Relaxed surfaces of LiMgAs (F-43m)

Miller indices refer to the conventional cell with roughly a = 6.2 Å. A slab's termination, or an adsorbate's site, needn't be the most stable one. Unless it was free, the lattice is the bulk crystal's, which may come from another functional.

A (111) slab (4 As, 4 Li and 4 Mg atoms), relaxed in r2SCAN with the first 6 atoms held:
12
Lattice="4.3586 0 0 -2.1793 3.7747 0 0 0 26.7757" pbc="T T F"
Mg 2.179 1.258 10.719
As 0 0 11.608
Li 0 2.516 12.498
Mg 0 0 14.278
As 0 2.516 15.167
Li 2.179 1.258 16.057
Mg 0 2.516 7.355
As 2.179 1.258 7.926
Li 0 0 9.031
Mg 0 2.516 17.91
As 2.179 1.258 18.725
Li 0 0 19.575

A (110) slab (7 As, 7 Li and 7 Mg atoms), relaxed in r2SCAN:
21
Lattice="4.3586 0 0 0 6.164 0 0 0 27.3958" pbc="T T F"
Li 0 0.039 7.088
As 2.179 1.514 7.119
Mg 0 2.814 7.467
Mg 2.179 0.066 9.299
As 0 4.66 9.31
Li 2.179 3.12 9.366
Li 0 0.033 11.515
As 2.179 1.563 11.527
Mg 0 3.103 11.52
Mg 2.179 0.03 13.698
Li 2.179 3.105 13.698
As 0 4.65 13.698
Li 0 0.033 15.88
As 2.179 1.563 15.869
Mg 0 3.103 15.875
Li 2.179 3.12 18.029
Mg 2.179 0.066 18.096
As 0 4.66 18.085
Mg 0 2.814 19.928
Li 0 0.039 20.307
As 2.179 1.514 20.277

A (331) slab (10 As, 10 Li and 10 Mg atoms), relaxed in r2SCAN with the first 12 atoms held:
30
Lattice="4.3586 0 0 2.1793 9.4993 0 0 0 27.7541" pbc="T T F"
Mg 4.359 4 11.402
As 2.179 2.5 11.756
Li 4.359 1 12.109
Mg 2.179 7.499 12.816
As 4.359 6 13.17
Li 2.179 4.5 13.524
Mg 2.179 1.5 14.231
As 0 0 14.584
Li 4.359 7.999 14.938
Mg 4.359 5 15.645
As 2.179 3.5 15.998
Li 4.359 2 16.352
As 2.179 1.484 7.44
Mg 4.359 2.862 7.398
Li 4.359 0.073 7.777
As 4.359 4.998 8.878
Mg 2.179 6.332 8.909
Li 2.179 3.405 9.305
Mg 2.179 0.553 9.917
As 2.179 8.511 10.256
Li 4.359 7.072 10.777
Mg 2.179 8.519 17.126
As 4.359 7.004 17.428
Li 2.179 5.481 17.768
Mg 2.179 2.499 18.497
As 4.359 0.983 18.823
Li 4.359 9.144 19.139
Mg 4.359 5.577 19.669
As 2.179 4.417 20.285
Li 4.359 2.857 20.653

A (211) slab (20 As, 20 Li and 20 Mg atoms), relaxed in r2SCAN with the first 18 atoms held:
60
Lattice="8.7172 0 0 4.3586 10.6763 0 0 0 26.9022" pbc="T T F"
Li 4.359 3.559 12.193
Li 8.717 3.559 12.193
As 4.359 6.228 12.193
As 8.717 6.228 12.193
Mg 4.359 8.897 12.193
Mg 8.717 8.897 12.193
Mg 2.179 1.779 13.451
Mg 6.538 1.779 13.451
Li 6.538 7.118 13.451
Li 10.896 7.118 13.451
As 6.538 9.787 13.451
As 10.896 9.787 13.451
Li 0 0 14.709
Li 4.359 0 14.709
As 4.359 2.669 14.709
As 8.717 2.669 14.709
Mg 4.359 5.338 14.709
Mg 8.717 5.338 14.709
As 8.717 2.716 7.111
Li 8.717 0.342 7.179
Mg 8.717 5.219 7.386
Li 2.109 3.596 8.281
Li 6.609 3.596 8.281
As 6.574 6.175 8.388
As 10.861 6.175 8.388
Mg 6.554 8.639 8.825
Mg 10.88 8.639 8.825
Li 4.359 6.67 9.311
Mg 8.717 1.922 9.548
As 4.359 9.837 9.561
Li 8.717 6.956 9.69
As 8.717 9.787 9.681
Mg 4.359 1.62 10.078
As 2.185 2.68 10.918
As 6.532 2.68 10.918
Mg 6.546 5.373 10.892
Mg 10.888 5.373 10.892
Li 2.076 0.047 10.956
Li 6.641 0.047 10.956
Li 2.175 3.462 15.976
Li 6.542 3.462 15.976
As 6.565 6.25 16.005
As 10.87 6.25 16.005
Mg 6.581 8.942 15.999
Mg 10.854 8.942 15.999
Li 4.359 7.124 16.993
Li 8.717 7.26 17.114
Mg 4.359 1.839 17.217
As 8.717 9.794 17.249
As 4.359 9.847 17.338
Mg 8.717 1.993 17.431
Li 2.297 0.158 18.382
Li 6.42 0.158 18.382
Mg 2.572 5.138 18.368
Mg 6.145 5.138 18.368
As 2.235 2.644 18.524
As 6.482 2.644 18.524
Mg 4.359 8.388 19.39
Li 4.359 3.281 19.909
As 4.359 6.036 19.971
